Relaxed structures from a DFT study of Zr(NEtMe)4 adsorbed on β-Si3N4(0001) with 6.0 F and 6.0 NH per nm²

They can include metastable forms and reference structures, such as a clean host or a free molecule. Learned potentials proposed many of the starting structures, and made any amorphous part.

A slab (C12F9H59N64Si45Zr), relaxed in r2SCAN+rVV10 with the first 60 atoms held:
190
Lattice="13.1581 0 0 -6.5791 11.3953 0 0 0 32" pbc="T T F"
H 10.907 0.976 5
H 6.859 1.361 5
H 1.971 1.461 5
H 4.328 4.775 5
H 0.28 5.159 5
H 8.55 5.26 5
H -2.251 8.573 5
H 6.859 8.957 5
H 1.971 9.058 5
H 4.546 1.866 5.36
H -0.657 2.727 5.36
H 9.268 3.005 5.359
H -2.033 5.664 5.36
H 5.922 6.525 5.36
H 2.689 6.803 5.359
H 4.546 9.463 5.36
H -0.657 10.323 5.36
H -3.89 10.602 5.359
N 8.772 0 6.197
Si 10.487 0.212 6.197
Si 7.731 1.379 6.197
Si 1.52 2.207 6.197
N -0.203 2.392 6.197
N 4.609 2.426 6.197
N 8.752 2.779 6.197
N 2.193 3.798 6.197
Si 3.908 4.011 6.197
Si 1.152 5.177 6.197
Si 8.099 6.006 6.197
N -1.97 6.225 6.197
N 6.376 6.191 6.197
N 2.173 6.577 6.197
N -4.386 7.597 6.197
Si -2.672 7.809 6.197
Si 7.731 8.975 6.197
Si 1.52 9.804 6.197
N -0.203 9.989 6.197
N 4.609 10.023 6.197
N -4.406 10.375 6.197
N 4.386 0 7.649
N 10.985 1.02 7.649
N 1.97 1.372 7.649
N 6.782 1.406 7.649
Si 5.059 1.591 7.649
Si -1.152 2.42 7.649
Si 9.251 3.586 7.649
N -2.193 3.799 7.649
N 4.406 4.818 7.649
N 0.203 5.205 7.649
N 8.549 5.171 7.649
Si -1.52 5.389 7.649
Si 5.427 6.218 7.649
Si 2.672 7.384 7.649
N 4.386 7.597 7.649
N -2.173 8.617 7.649
N 1.97 8.969 7.649
N 6.782 9.003 7.649
Si 5.059 9.188 7.649
Si -1.152 10.017 7.649
Si -3.908 11.183 7.649
N 8.772 -0.001 9.104
Si 10.488 0.202 9.091
Si 7.739 1.385 9.092
Si 1.51 2.212 9.09
N -0.219 2.387 9.103
N 4.621 2.417 9.102
N 8.755 2.794 9.104
N 2.193 3.799 9.104
Si 3.91 4.001 9.093
Si 1.16 5.184 9.093
Si 8.089 6.01 9.093
N -1.958 6.214 9.104
N 6.36 6.185 9.105
N 2.176 6.593 9.105
N -4.386 7.597 9.104
Si -2.669 7.799 9.093
Si 7.739 8.982 9.092
Si 1.509 9.807 9.093
N -0.219 9.983 9.105
N 4.621 10.013 9.105
N -4.403 10.391 9.104
N 10.949 1.028 10.534
N 1.994 1.399 10.531
N 6.792 1.371 10.536
N 4.37 4.829 10.537
N 0.214 5.17 10.537
N 8.574 5.197 10.537
N -2.207 8.623 10.538
N 1.992 8.996 10.539
N 6.793 8.968 10.534
Si 5.076 1.589 10.567
Si -1.162 2.405 10.57
Si 9.243 3.601 10.57
Si -1.503 5.385 10.569
Si 5.417 6.206 10.571
Si 2.665 7.402 10.572
Si 5.077 9.188 10.572
Si -1.163 10.003 10.573
Si -3.915 11.199 10.572
N 4.385 0 10.672
N -2.193 3.796 10.673
N 4.386 7.599 10.675
N -0.139 2.353 11.944
N 4.613 2.501 11.939
N 8.685 2.744 11.945
N 6.439 6.151 11.946
N -1.968 6.292 11.944
N 2.108 6.545 11.947
N -0.144 9.953 11.95
N 4.613 10.101 11.947
N -4.471 10.34 11.947
Si 10.46 0.232 11.977
Si 7.723 1.352 11.982
Si 1.548 2.221 11.974
Si 3.887 4.028 11.983
Si 1.149 5.151 11.982
Si 8.126 6.015 11.982
Si -2.691 7.822 11.982
Si 7.729 8.946 11.978
Si 1.542 9.816 11.984
N 8.769 0.001 12.134
N 2.194 3.801 12.136
N -4.384 7.596 12.135
H 4.625 1.968 12.802
H -0.6 2.617 12.807
H 9.13 3.024 12.81
H -1.94 5.77 12.811
H 5.974 6.397 12.811
H 2.55 6.828 12.813
H 4.635 9.58 12.815
H -0.609 10.216 12.811
H -4.027 10.618 12.815
F 10.914 1.089 13.243
F 2.064 1.393 13.232
F 6.761 8.916 13.243
F 6.766 1.33 13.257
F 4.346 4.869 13.259
F 0.19 5.13 13.257
F 8.624 5.197 13.257
F -2.223 8.649 13.261
F 2.046 8.998 13.257
H 4.126 0.035 14.066
H 4.257 2.262 14.724
H 0.244 1.385 14.833
H 5.565 10.714 14.796
H 0.172 3.134 15.121
C -2.528 11.143 15.133
H -3.061 10.191 15.176
H 11.903 2.102 15.392
C -0.164 2.153 15.502
H -1.495 10.966 15.476
H 6.328 8.485 15.62
H 4.237 9.825 15.565
C 5.2 10.309 15.742
C 4.082 2.031 15.789
N 3.383 0.768 15.905
H 2.398 3.386 15.898
H 5.089 1.946 16.232
H -4.443 8.246 16.175
H 3.951 4.108 16.334
C 6.2 9.326 16.318
C 3.345 3.204 16.41
H 5.036 11.148 16.424
N -5.672 9.933 16.582
N 0.28 1.923 16.861
Zr 1.665 0.412 17.025
C -4.696 8.938 16.993
H 11.01 3.341 17.084
H 5.794 8.885 17.246
H -3.757 9.41 17.316
H 0.256 3.941 17.435
H 3.129 3.035 17.469
C -0.119 2.964 17.787
H 8.105 8.334 17.843
C -1.627 3.064 18.003
H 11.127 2.108 18.344
H 4.246 1.15 18.554
H 0.373 2.768 18.745
H -1.858 3.822 18.753
N 2.303 0.481 18.994
H 6.737 10.098 19.145
H 12.728 0.371 19.175
C 3.631 0.883 19.414
C 6.687 11.006 19.75
H 4.147 0.073 19.954
C 1.497 0.093 20.137
H 3.596 1.749 20.093
H 6.097 10.787 20.64
H -4.57 10.697 20.71
H 1.405 0.949 20.828

A slab (C12F9H59N64Si45Zr), relaxed in r2SCAN+rVV10 with the first 60 atoms held:
190
Lattice="13.1581 0 0 -6.5791 11.3953 0 0 0 32" pbc="T T F"
H 10.907 0.976 5
H 6.859 1.361 5
H 1.971 1.461 5
H 4.328 4.775 5
H 0.28 5.159 5
H 8.55 5.26 5
H -2.251 8.573 5
H 6.859 8.957 5
H 1.971 9.058 5
H 4.546 1.866 5.36
H -0.657 2.727 5.36
H 9.268 3.005 5.359
H -2.033 5.664 5.36
H 5.922 6.525 5.36
H 2.689 6.803 5.359
H 4.546 9.463 5.36
H -0.657 10.323 5.36
H -3.89 10.602 5.359
N 8.772 0 6.197
Si 10.487 0.212 6.197
Si 7.731 1.379 6.197
Si 1.52 2.207 6.197
N -0.203 2.392 6.197
N 4.609 2.426 6.197
N 8.752 2.779 6.197
N 2.193 3.798 6.197
Si 3.908 4.011 6.197
Si 1.152 5.177 6.197
Si 8.099 6.006 6.197
N -1.97 6.225 6.197
N 6.376 6.191 6.197
N 2.173 6.577 6.197
N -4.386 7.597 6.197
Si -2.672 7.809 6.197
Si 7.731 8.975 6.197
Si 1.52 9.804 6.197
N -0.203 9.989 6.197
N 4.609 10.023 6.197
N -4.406 10.375 6.197
N 4.386 0 7.649
N 10.985 1.02 7.649
N 1.97 1.372 7.649
N 6.782 1.406 7.649
Si 5.059 1.591 7.649
Si -1.152 2.42 7.649
Si 9.251 3.586 7.649
N -2.193 3.799 7.649
N 4.406 4.818 7.649
N 0.203 5.205 7.649
N 8.549 5.171 7.649
Si -1.52 5.389 7.649
Si 5.427 6.218 7.649
Si 2.672 7.384 7.649
N 4.386 7.597 7.649
N -2.173 8.617 7.649
N 1.97 8.969 7.649
N 6.782 9.003 7.649
Si 5.059 9.188 7.649
Si -1.152 10.017 7.649
Si -3.908 11.183 7.649
N 8.772 0 9.104
Si 10.489 0.202 9.093
Si 7.739 1.385 9.092
Si 1.509 2.211 9.092
N -0.219 2.387 9.105
N 4.621 2.416 9.104
N 8.756 2.793 9.104
N 2.192 3.799 9.104
Si 3.908 4 9.09
Si 1.159 5.185 9.094
Si 8.09 6.009 9.092
N -1.957 6.214 9.105
N 6.361 6.185 9.104
N 2.175 6.593 9.104
N -4.386 7.597 9.104
Si -2.669 7.799 9.093
Si 7.739 8.982 9.091
Si 1.51 9.807 9.092
N -0.218 9.984 9.105
N 4.621 10.012 9.105
N -4.403 10.391 9.104
N 10.95 1.027 10.538
N 1.996 1.398 10.534
N 6.793 1.372 10.537
N 4.368 4.827 10.53
N 0.215 5.173 10.54
N 8.579 5.197 10.535
N -2.209 8.626 10.536
N 1.994 8.994 10.536
N 6.792 8.968 10.534
Si 5.077 1.591 10.571
Si -1.162 2.405 10.572
Si 9.246 3.602 10.571
Si -1.502 5.388 10.573
Si 5.418 6.202 10.57
Si 2.665 7.399 10.572
Si 5.076 9.184 10.571
Si -1.163 10.004 10.571
Si -3.913 11.199 10.569
N 4.387 0.002 10.673
N -2.191 3.798 10.675
N 4.386 7.595 10.675
N -0.14 2.351 11.947
N 4.617 2.506 11.945
N 8.686 2.745 11.946
N 6.442 6.144 11.941
N -1.964 6.301 11.948
N 2.112 6.54 11.948
N -0.142 9.948 11.946
N 4.609 10.094 11.946
N -4.468 10.339 11.941
Si 10.464 0.228 11.982
Si 7.726 1.352 11.982
Si 1.547 2.215 11.98
Si 3.884 4.031 11.976
Si 1.149 5.148 11.986
Si 8.128 6.014 11.981
Si -2.694 7.829 11.982
Si 7.729 8.947 11.977
Si 1.545 9.816 11.979
N 8.771 0.001 12.133
N 2.193 3.795 12.136
N -4.386 7.596 12.134
H 4.643 1.985 12.814
H -0.605 2.591 12.814
H 9.124 3.032 12.813
H -1.931 5.782 12.817
H 5.978 6.377 12.811
H 2.613 6.777 12.797
H 4.621 9.562 12.809
H -0.61 10.173 12.815
H -4.032 10.624 12.809
F 2.047 1.383 13.245
F 4.337 4.905 13.228
F 6.768 8.933 13.248
F 10.924 1.068 13.257
F 6.768 1.329 13.258
F 0.188 5.124 13.258
F 8.627 5.197 13.256
F -2.24 8.674 13.255
F 2.045 9.002 13.255
H 4.641 7.393 13.959
H 3.822 2.765 14.762
H 0.268 7.56 14.77
H 3.137 7.418 14.884
C 4.208 7.676 14.935
H 1.484 3.255 15.007
H 4.24 8.775 15.005
H 6.718 6.824 15.126
H 5.616 4.452 15.253
H -0.325 9.14 15.307
H 6.151 2.807 15.618
C -0.032 8.143 15.644
H 6.412 9.271 15.72
C 4.021 3.093 15.796
C 5.451 3.594 15.906
N 4.838 6.996 16.039
C 1.69 3.534 16.05
C 6.276 7.129 16.093
H -0.916 7.672 16.079
N 3.031 4.07 16.198
H 1.952 8.76 16.185
H 0.939 4.27 16.342
H 3.904 2.182 16.411
C 6.772 8.532 16.435
H 7.865 8.563 16.416
H 1.544 2.631 16.663
C 1.112 8.235 16.652
H 6.653 6.421 16.837
H 5.689 3.892 16.932
Zr 3.369 5.934 17.027
N 1.574 6.95 17.142
H 6.439 8.826 17.432
H 0.794 8.862 17.502
H -0.295 6.019 17.602
C 0.647 6.333 18.074
H 1.09 5.434 18.521
H 4.086 3.358 18.641
H 4.583 8.116 18.679
N 4.051 5.44 18.926
H 0.394 7.012 18.903
H 2.921 7.965 19.269
C 4.281 4.097 19.42
C 3.972 7.839 19.543
H 5.317 3.963 19.767
C 4.261 6.413 19.983
H 3.626 3.863 20.274
H 5.301 6.349 20.344
H 4.197 8.543 20.346
H 3.628 6.168 20.852

A slab (C12F9H59N64Si45Zr), relaxed in r2SCAN+rVV10 with the first 60 atoms held:
190
Lattice="13.1581 0 0 -6.5791 11.3953 0 0 0 32" pbc="T T F"
H 10.907 0.976 5
H 6.859 1.361 5
H 1.971 1.461 5
H 4.328 4.775 5
H 0.28 5.159 5
H 8.55 5.26 5
H -2.251 8.573 5
H 6.859 8.957 5
H 1.971 9.058 5
H 4.546 1.866 5.36
H -0.657 2.727 5.36
H 9.268 3.005 5.359
H -2.033 5.664 5.36
H 5.922 6.525 5.36
H 2.689 6.803 5.359
H 4.546 9.463 5.36
H -0.657 10.323 5.36
H -3.89 10.602 5.359
N 8.772 0 6.197
Si 10.487 0.212 6.197
Si 7.731 1.379 6.197
Si 1.52 2.207 6.197
N -0.203 2.392 6.197
N 4.609 2.426 6.197
N 8.752 2.779 6.197
N 2.193 3.798 6.197
Si 3.908 4.011 6.197
Si 1.152 5.177 6.197
Si 8.099 6.006 6.197
N -1.97 6.225 6.197
N 6.376 6.191 6.197
N 2.173 6.577 6.197
N -4.386 7.597 6.197
Si -2.672 7.809 6.197
Si 7.731 8.975 6.197
Si 1.52 9.804 6.197
N -0.203 9.989 6.197
N 4.609 10.023 6.197
N -4.406 10.375 6.197
N 4.386 0 7.649
N 10.985 1.02 7.649
N 1.97 1.372 7.649
N 6.782 1.406 7.649
Si 5.059 1.591 7.649
Si -1.152 2.42 7.649
Si 9.251 3.586 7.649
N -2.193 3.799 7.649
N 4.406 4.818 7.649
N 0.203 5.205 7.649
N 8.549 5.171 7.649
Si -1.52 5.389 7.649
Si 5.427 6.218 7.649
Si 2.672 7.384 7.649
N 4.386 7.597 7.649
N -2.173 8.617 7.649
N 1.97 8.969 7.649
N 6.782 9.003 7.649
Si 5.059 9.188 7.649
Si -1.152 10.017 7.649
Si -3.908 11.183 7.649
N 8.771 -0.001 9.104
Si 10.487 0.202 9.092
Si 7.738 1.385 9.092
Si 1.51 2.21 9.093
N -0.218 2.387 9.104
N 4.621 2.416 9.103
N 8.755 2.793 9.103
N 2.193 3.798 9.105
Si 3.91 4 9.093
Si 1.161 5.183 9.091
Si 8.089 6.01 9.092
N -1.958 6.215 9.103
N 6.36 6.185 9.105
N 2.178 6.592 9.105
N -4.386 7.597 9.104
Si -2.669 7.799 9.093
Si 7.74 8.982 9.091
Si 1.509 9.807 9.093
N -0.219 9.983 9.105
N 4.621 10.013 9.105
N -4.403 10.392 9.105
N 10.947 1.03 10.534
N 1.992 1.397 10.538
N 6.792 1.371 10.536
N 4.37 4.827 10.539
N 0.214 5.17 10.533
N 8.574 5.196 10.535
N -2.207 8.624 10.538
N 1.992 8.995 10.538
N 6.794 8.967 10.533
Si 5.075 1.588 10.57
Si -1.164 2.406 10.569
Si 9.244 3.601 10.568
Si -1.503 5.386 10.568
Si 5.417 6.204 10.572
Si 2.666 7.401 10.571
Si 5.078 9.188 10.572
Si -1.163 10.003 10.573
Si -3.917 11.197 10.575
N 4.384 -0.001 10.674
N -2.194 3.798 10.669
N 4.387 7.598 10.676
N -0.146 2.355 11.945
N 4.607 2.498 11.942
N 8.688 2.744 11.942
N 6.439 6.147 11.946
N -1.967 6.293 11.943
N 2.109 6.541 11.945
N -0.143 9.954 11.949
N 4.62 10.104 11.946
Si 10.464 0.234 11.98
Si 7.729 1.35 11.979
Si 1.539 2.217 11.983
Si 3.884 4.026 11.983
Si 1.147 5.149 11.976
Si 8.126 6.013 11.981
Si -2.691 7.822 11.981
Si 7.729 8.941 11.976
Si 1.544 9.815 11.983
N -4.475 10.339 11.951
N 2.19 3.798 12.137
N -4.383 7.593 12.133
N 2.194 11.394 12.131
H 4.603 1.961 12.803
H -0.61 2.588 12.815
H 9.133 3.023 12.808
H -1.945 5.768 12.808
H 5.975 6.4 12.81
H 2.557 6.817 12.81
H 4.659 9.585 12.814
H -0.606 10.225 12.809
H -4.018 10.61 12.815
F 10.913 1.091 13.248
F 0.18 5.134 13.244
F 6.753 8.89 13.236
F 6.778 1.327 13.256
F 2.026 1.398 13.258
F 4.341 4.866 13.26
F 8.626 5.195 13.255
F -2.227 8.652 13.26
F 2.047 8.996 13.256
H 4.303 0.193 13.908
H 6.582 11.185 14.579
H 4.973 2.399 14.755
H -3.037 10.455 15.04
C -2.327 11.281 14.97
H 1.382 3.399 15.086
H 5.066 10.428 15.088
H -1.327 10.89 15.226
H -0.361 3.312 15.323
C 5.989 10.89 15.447
H 0.511 5.621 15.691
H 6.962 9.005 15.745
N 3.856 0.976 15.827
C 4.819 2.061 15.792
C 0.599 3.463 15.85
H 12.292 0.4 15.989
H 5.809 1.708 16.128
H 3.449 3.672 16.256
C 6.752 9.916 16.325
C 0.607 4.86 16.467
C 4.39 3.256 16.626
H 5.14 4.046 16.577
H -4.117 8.608 16.735
N 0.806 2.395 16.802
N -5.156 10.451 16.825
H 1.538 5.03 17.011
Zr 2.219 0.941 17.105
H -0.22 4.994 17.166
H 6.111 9.595 17.165
H -1.243 2.153 17.293
C -4.362 9.408 17.45
H 4.256 2.981 17.677
C -0.259 2.253 17.775
H -3.413 9.802 17.829
H -4.88 8.944 18.303
H -0.111 1.341 18.376
H 4.704 0.019 18.496
H -0.319 3.088 18.485
N 2.979 1.09 19.03
C 4.223 0.436 19.386
H 1.65 2.54 19.705
H 4.934 1.151 19.83
C 2.437 1.895 20.108
H -2.484 11.009 20.104
H 3.218 2.573 20.493
H 1.071 0.424 20.919
C 1.867 1.084 21.271
H 2.634 0.466 21.74
H 1.456 1.744 22.038

A slab (C12F9H59N64Si45Zr), relaxed in r2SCAN+rVV10 with the first 60 atoms held:
190
Lattice="13.1581 0 0 -6.5791 11.3953 0 0 0 32" pbc="T T F"
H 10.907 0.976 5
H 6.859 1.361 5
H 1.971 1.461 5
H 4.328 4.775 5
H 0.28 5.159 5
H 8.55 5.26 5
H -2.251 8.573 5
H 6.859 8.957 5
H 1.971 9.058 5
H 4.546 1.866 5.36
H -0.657 2.727 5.36
H 9.268 3.005 5.359
H -2.033 5.664 5.36
H 5.922 6.525 5.36
H 2.689 6.803 5.359
H 4.546 9.463 5.36
H -0.657 10.323 5.36
H -3.89 10.602 5.359
N 8.772 0 6.197
Si 10.487 0.212 6.197
Si 7.731 1.379 6.197
Si 1.52 2.207 6.197
N -0.203 2.392 6.197
N 4.609 2.426 6.197
N 8.752 2.779 6.197
N 2.193 3.798 6.197
Si 3.908 4.011 6.197
Si 1.152 5.177 6.197
Si 8.099 6.006 6.197
N -1.97 6.225 6.197
N 6.376 6.191 6.197
N 2.173 6.577 6.197
N -4.386 7.597 6.197
Si -2.672 7.809 6.197
Si 7.731 8.975 6.197
Si 1.52 9.804 6.197
N -0.203 9.989 6.197
N 4.609 10.023 6.197
N -4.406 10.375 6.197
N 4.386 0 7.649
N 10.985 1.02 7.649
N 1.97 1.372 7.649
N 6.782 1.406 7.649
Si 5.059 1.591 7.649
Si -1.152 2.42 7.649
Si 9.251 3.586 7.649
N -2.193 3.799 7.649
N 4.406 4.818 7.649
N 0.203 5.205 7.649
N 8.549 5.171 7.649
Si -1.52 5.389 7.649
Si 5.427 6.218 7.649
Si 2.672 7.384 7.649
N 4.386 7.597 7.649
N -2.173 8.617 7.649
N 1.97 8.969 7.649
N 6.782 9.003 7.649
Si 5.059 9.188 7.649
Si -1.152 10.017 7.649
Si -3.908 11.183 7.649
N 8.772 0.001 9.105
Si 10.488 0.203 9.093
Si 7.738 1.386 9.093
Si 1.509 2.211 9.093
N -0.219 2.386 9.106
N 4.62 2.415 9.104
N 8.756 2.794 9.104
N 2.192 3.798 9.103
Si 3.908 4 9.09
Si 1.159 5.184 9.092
Si 8.089 6.01 9.091
N -1.958 6.214 9.104
N 6.361 6.186 9.102
N 2.175 6.593 9.104
N -4.385 7.597 9.103
Si -2.669 7.799 9.093
Si 7.739 8.982 9.091
Si 1.509 9.809 9.093
N -0.219 9.986 9.105
N 4.62 10.013 9.103
N -4.403 10.392 9.106
N 10.951 1.027 10.539
N 1.993 1.4 10.538
N 6.793 1.373 10.539
N 4.37 4.829 10.53
N 0.213 5.17 10.535
N 8.574 5.196 10.534
N -2.208 8.626 10.537
N 1.993 8.996 10.537
N 6.79 8.966 10.53
Si 5.076 1.59 10.572
Si -1.16 2.405 10.576
Si 9.245 3.602 10.572
Si -1.503 5.387 10.57
Si 5.415 6.206 10.566
Si 2.662 7.401 10.571
Si 5.075 9.184 10.568
Si -1.164 10.005 10.572
Si -3.918 11.199 10.575
N 4.383 0.001 10.679
N -2.192 3.798 10.675
N 4.383 7.596 10.67
N 4.615 2.507 11.945
N 8.691 2.744 11.948
N 6.437 6.154 11.938
N -1.971 6.297 11.943
N 2.104 6.546 11.947
N -0.142 9.95 11.947
N 4.611 10.092 11.943
N -4.488 10.345 11.949
Si 10.465 0.225 11.981
Si 7.728 1.353 11.983
Si 1.548 2.223 11.982
N -0.14 2.353 11.955
Si 3.887 4.035 11.976
Si 1.145 5.152 11.981
Si 8.122 6.02 11.974
Si -2.694 7.826 11.982
Si 7.72 8.943 11.976
Si 1.545 9.815 11.983
N 8.771 0 12.135
N 2.195 3.804 12.132
N -4.386 7.599 12.129
H 4.64 1.982 12.811
H -0.602 2.622 12.818
H 9.15 3.018 12.81
H -1.979 5.759 12.803
H 5.974 6.402 12.803
H 2.545 6.83 12.813
H 4.645 9.571 12.81
H -0.609 10.188 12.814
H -4.059 10.635 12.819
F 4.351 4.895 13.237
F 0.183 5.12 13.25
F 6.743 8.887 13.235
F 10.931 1.051 13.261
F 6.77 1.331 13.258
F 2.07 1.412 13.255
F 8.612 5.206 13.252
F -2.238 8.669 13.257
F 2.044 8.996 13.257
H 10.642 3.939 14.191
H 0.241 0.075 14.513
H -1.549 6.098 14.844
H 3.889 2.856 14.953
H 2.344 4.885 15.017
H 8.522 3.027 15.145
H -5.132 10.333 15.144
H 10.96 2.537 15.206
H 1.541 3.342 15.238
C 10.628 3.578 15.24
C -5.992 10.953 15.41
C 2.243 4.046 15.726
H 6.375 10.276 15.74
C 9.195 3.622 15.77
H 8.802 4.638 15.794
C 3.594 3.348 15.882
C -1.706 5.772 15.883
N -1.58 4.338 16.026
H 4.38 4.058 16.141
H 1.852 1.115 16.168
H -2.686 6.151 16.204
H 11.315 0.352 16.545
C 0.976 0.55 16.5
H -0.949 6.282 16.487
H 3.541 2.593 16.669
H 9.164 3.215 16.783
N -0.064 1.494 16.851
N 1.653 4.493 16.973
H 2.529 6.415 16.986
Zr -0.132 3.519 17.246
C 11.877 0.867 17.335
H -5.291 11.377 17.395
C 2.384 5.54 17.641
H 11.198 1.623 17.757
H 3.38 5.218 17.975
H 12.077 0.137 18.137
H 1.832 5.869 18.524
H -2.297 5.285 18.612
N -0.756 3.972 19.172
H 0.738 1.647 19.409
H 1.798 3.06 19.544
C -1.87 4.834 19.509
H 10.482 4.282 20.019
C 1.015 2.488 20.051
H -1.563 5.647 20.185
C -0.186 3.368 20.361
H -0.948 2.772 20.893
H 1.442 2.08 20.968
H 0.12 4.159 21.066

The free adsorbate (C12H32N4Zr), relaxed in r2SCAN+rVV10:
49
C12H32N4Zr
Zr 0.363 -0.211 -0.144
C -2.659 -1.686 -1.457
C -1.653 -2.692 -0.933
N -0.389 -2.088 -0.582
C 0.567 -3.086 -0.139
H -2.831 -0.891 -0.727
H -2.299 -1.223 -2.378
H -3.612 -2.171 -1.672
H -1.492 -3.475 -1.693
H -2.078 -3.215 -0.056
H 1.501 -2.618 0.203
H 0.185 -3.683 0.704
H 0.837 -3.785 -0.944
C -3.038 2.325 0.695
C -1.518 2.297 0.554
N -1.026 1.292 -0.367
C -1.368 1.555 -1.751
H -3.411 1.353 1.025
H -3.524 2.568 -0.251
H -3.342 3.076 1.427
H -1.171 3.296 0.236
H -1.066 2.111 1.533
H -2.436 1.419 -1.968
H -0.825 0.869 -2.417
H -1.092 2.579 -2.052
C -1.171 -0.977 2.597
C 0.237 -0.539 2.968
N 1.034 -0.151 1.819
C 2.381 0.199 2.223
H -1.157 -1.872 1.972
H -1.701 -0.191 2.049
H -1.752 -1.199 3.493
H 0.18 0.303 3.678
H 0.736 -1.357 3.516
H 2.993 0.454 1.356
H 2.876 -0.634 2.745
H 2.389 1.058 2.912
C 2.099 2.539 -0.737
C 2.741 1.379 -1.481
N 2.022 0.127 -1.342
C 2.635 -0.905 -2.157
H 2.723 3.429 -0.817
H 1.976 2.318 0.328
H 1.115 2.775 -1.145
H 3.778 1.248 -1.123
H 2.83 1.644 -2.548
H 3.679 -1.09 -1.862
H 2.646 -0.626 -3.221
H 2.089 -1.847 -2.072
